Relaxed structures from a DFT study of Al on Zr's site next to interstitial H in HfZrO4 (Pc)

They can include metastable forms and reference structures, such as a clean host or a free molecule. Learned potentials proposed many of the starting structures, and made any amorphous part.

A periodic cell (AlHHf24O96Zr23, charge -2), relaxed in r2SCAN:
145
Lattice="-5.2808 -10.1022 5.078 -5.2348 5.0511 -10.1561 5.2962 -5.0511 -10.1561" pbc="T T T"
Zr -0.063 -1.184 -17.731
O -1.395 -4.871 -16.451
O -1.382 0.206 -16.468
O -0.665 -2.178 -15.923
Hf -4.981 -8.908 -15.161
Hf -2.381 -6.28 -15.179
Hf 0.218 -3.893 -15.172
Hf -2.41 -1.176 -15.235
O -3.758 -5.251 -13.953
O -3.776 -0.189 -13.955
O -1.098 -5.027 -13.924
O -1.168 0.182 -13.947
O -4.532 -2.89 -13.413
O 0.72 -2.855 -13.38
O -1.889 -2.214 -13.448
O -4.49 -7.926 -13.335
O -1.876 -7.475 -13.329
Zr -5.376 -6.238 -12.689
Zr -2.727 -3.885 -12.678
Zr 2.564 -3.84 -12.667
Zr -0.115 -1.18 -12.682
Zr -2.745 1.2 -12.667
Zr -0.173 -6.49 -12.588
Al -2.954 -8.842 -12.507
O -1.524 -9.883 -11.556
O -4.047 -10.206 -11.408
O 1.269 -5.291 -11.432
O -4.027 -5.228 -11.415
O -1.396 -4.901 -11.407
O 3.918 -4.843 -11.374
O -4.008 -0.191 -11.404
O -1.382 0.169 -11.391
O -3.324 -7.901 -10.882
O -5.963 -7.221 -10.861
O -3.318 -2.861 -10.881
O -5.963 -2.186 -10.895
O -0.697 -2.224 -10.883
O -3.315 2.21 -10.872
O 1.942 -2.866 -10.833
O -0.689 -7.165 -10.662
Hf -2.455 -11.221 -10.212
Hf 0.2 -8.945 -10.238
Hf -5.08 -3.864 -10.176
Hf 0.209 -3.916 -10.187
Hf -5.047 1.185 -10.153
Hf -5.088 -8.908 -10.142
Hf -2.472 -6.235 -10.132
Hf 2.877 -6.202 -10.126
Hf -2.422 -1.181 -10.144
O -1.196 -9.892 -8.953
O -3.822 -10.284 -8.888
O -3.846 -5.241 -8.9
O 1.466 -5.233 -8.889
O -6.454 -4.855 -8.919
O -1.17 -4.864 -8.894
O 4.135 -4.876 -8.856
O -3.797 -0.176 -8.874
O -6.44 0.195 -8.882
O -1.159 0.175 -8.861
O -7.18 -7.229 -8.38
O -4.558 -2.865 -8.404
O -7.191 -2.166 -8.361
O -1.901 -2.185 -8.377
O -4.539 2.199 -8.363
O -1.918 -12.242 -8.35
O 0.695 -7.951 -8.317
O -4.552 -7.931 -8.34
O -1.968 -7.185 -8.271
O 3.348 -7.203 -8.285
O 0.704 -2.888 -8.337
Zr -2.75 -3.886 -7.671
Zr -0.134 -11.262 -7.633
Zr -2.773 -8.917 -7.612
Zr 2.489 -8.922 -7.611
Zr -0.135 -6.253 -7.621
Zr -5.427 -6.235 -7.624
Zr 2.49 -3.864 -7.607
Zr -8.031 -3.847 -7.616
Zr -5.4 -1.183 -7.61
Zr -0.157 -1.206 -7.574
Zr -2.764 1.177 -7.572
O -1.392 -9.916 -6.357
O -6.668 -4.876 -6.396
O -4.027 -10.289 -6.322
O 1.236 -10.298 -6.321
O -4.014 -5.269 -6.345
O -9.276 -5.23 -6.274
O 1.234 -5.243 -6.333
O -1.393 -4.868 -6.343
O -4.086 -0.183 -6.311
O -1.453 0.158 -6.282
O -3.308 -2.848 -6
O -6.016 -2.24 -5.876
O -0.691 -12.29 -5.763
O -3.327 -7.92 -5.765
O 1.926 -7.907 -5.784
O -5.982 -7.281 -5.845
O -0.7 -7.244 -5.771
O -8.607 -2.843 -5.803
O 1.917 -2.842 -5.81
O -3.388 2.25 -5.831
O -0.722 -2.204 -5.75
Hf -5.032 -3.87 -5.15
Hf -2.433 -11.276 -5.07
Hf -5.079 -8.916 -5.06
Hf 0.203 -8.927 -5.074
Hf -2.435 -6.211 -5.069
Hf 0.186 -3.881 -5.07
Hf -7.691 -6.173 -5.022
Hf -2.538 -1.274 -4.961
O -6.257 -5.003 -3.975
O -3.814 -10.291 -3.791
O -1.18 -9.92 -3.823
O -3.77 -5.136 -3.793
O -1.166 -4.874 -3.823
O -4.258 -2.483 -3.761
O -3.695 0.015 -3.85
O -1.136 0.166 -3.765
O -8.938 -5.108 -3.717
O -1.922 -12.282 -3.261
O -4.557 -7.898 -3.275
O -7.183 -7.261 -3.269
O -1.936 -7.215 -3.257
O 0.724 -2.88 -3.261
O -1.861 -2.182 -3.172
Zr -2.799 -8.903 -2.529
Zr -5.435 -6.187 -2.55
Zr -0.146 -6.218 -2.549
Zr -2.874 -3.815 -2.462
Zr -0.108 -1.174 -2.499
H -4.956 -3.491 -2.019
O -1.427 -9.914 -1.276
O -1.403 -4.835 -1.272
O -4.076 -10.284 -1.24
O -3.989 -5.372 -1.215
O -3.346 -7.95 -0.679
O -6.016 -7.227 -0.707
O -0.691 -2.169 -0.663
O -3.283 -2.882 -0.595
Hf -2.476 -11.257 -0.007
Hf -5.132 -8.921 0.016
Hf -2.455 -6.228 -0.009
O -3.826 -10.286 1.294
O -3.854 -5.239 1.27
O -4.596 -7.923 1.823
